Relaxed structures: P4/mmm BaNb7O9(001) on Fm-3m Au(100)

1 cell of BaNb7O9(001) on 2 of Au(100), with [010] along [001]; the film is strained by −1.9% and −1.9% in the plane and +1.2% along its normal. The learned potential PET-MAD placed the film on the substrate, for up to three pairs of terminations. DFT then relaxed up to 6 Å on each side of the interface, with the rest of the substrate held and the rest of the film rigid, and the same atoms of each slab alone.

The interface (Au12BaNb7O9), relaxed in r2SCAN+rVV10:
29
Lattice="2.9074 2.9074 0 -2.9074 2.9074 0 0 0 38.4" pbc="T T F"
Au -1.451 4.355 7.227
Au 1.456 4.355 7.227
Au 0.001 2.9 9.264
Au 0.001 5.807 9.264
Au -1.447 1.457 11.331
Au -1.447 4.364 11.331
Au 0.007 0.006 13.355
Au 0.007 2.914 13.355
Au -1.448 1.462 15.389
Au 1.46 1.462 15.385
Au 0.006 0.011 17.459
Au 0.006 2.918 17.459
Ba 1.457 1.472 20.382
O -1.454 1.471 20.67
O 0 0.018 22.624
Nb -1.455 1.472 22.63
O -0.001 2.926 22.624
Nb -0.006 0.022 24.729
Nb -0.006 2.922 24.728
O 1.452 1.472 24.798
Nb -1.454 1.471 26.845
O -0.001 0.019 26.879
O -0.002 2.927 26.878
O 1.454 1.472 28.891
Nb 0.005 0.014 29.079
Nb -0.001 2.927 29.081
Nb -1.452 1.479 30.998
O 0.002 0.022 31.128
O 0.001 2.929 31.129

The strained slab of P4/mmm BaNb7O9(001) alone (BaNb7O9), relaxed in r2SCAN+rVV10:
17
Lattice="2.9074 2.9074 0 -2.9074 2.9074 0 0 0 24" pbc="T T F"
O -1.459 1.471 6.73
Ba 1.457 1.476 6.827
O 0 0.02 8.74
O -0.001 2.927 8.741
Nb -1.454 1.473 8.821
Nb 0 0.018 10.857
O 1.453 1.472 10.924
Nb 0.001 2.926 10.857
O -0.001 0.02 12.997
Nb -1.454 1.472 12.963
O -0.002 2.928 12.996
O 1.454 1.473 15.009
Nb 0.005 0.015 15.197
Nb -0.001 2.928 15.199
Nb -1.452 1.48 17.116
O 0.002 0.023 17.246
O 0 2.929 17.247

The interface (Au12BaNb7O9), relaxed in r2SCAN+rVV10:
29
Lattice="2.9074 2.9074 0 -2.9074 2.9074 0 0 0 38.4" pbc="T T F"
Au -1.451 4.355 7.429
Au 1.456 4.355 7.429
Au 0.001 2.9 9.466
Au 0.001 5.807 9.466
Au -1.447 1.457 11.533
Au -1.447 4.364 11.533
Au -2.895 2.906 13.548
Au 0.012 2.906 13.571
Au -1.433 1.441 15.591
Au -1.437 4.351 15.591
Au -2.882 2.885 17.642
Au 0.024 2.888 17.659
Nb 0.088 5.689 20.43
O -1.364 4.234 20.456
O 1.541 4.236 20.456
Nb -1.364 4.234 22.481
Nb 1.545 4.232 22.482
O 0.089 2.78 22.626
O -1.364 4.232 24.673
O 1.543 4.233 24.673
Nb 0.089 5.686 24.651
O 0.084 2.777 26.717
Nb -1.364 4.237 26.81
Nb 1.543 4.227 26.81
Nb 0.085 5.689 28.828
O -1.37 4.235 28.929
O 1.542 4.236 28.929
Ba 0.09 2.784 30.825
O 0.074 5.684 30.904

The strained slab of P4/mmm BaNb7O9(001) alone (BaNb7O9), relaxed in r2SCAN+rVV10:
17
Lattice="2.9074 2.9074 0 -2.9074 2.9074 0 0 0 24" pbc="T T F"
O -1.337 4.199 6.778
O 1.569 4.199 6.778
Nb 0.116 5.653 6.88
Nb -1.337 4.199 8.819
Nb 1.572 4.197 8.819
O 0.116 2.745 8.969
O -1.339 4.199 11.006
O 1.568 4.199 11.006
Nb 0.114 5.653 11.016
O 0.11 2.744 13.057
Nb -1.338 4.204 13.149
Nb 1.569 4.194 13.149
Nb 0.111 5.656 15.168
O -1.343 4.202 15.268
O 1.568 4.203 15.269
Ba 0.116 2.751 17.164
O 0.101 5.651 17.244
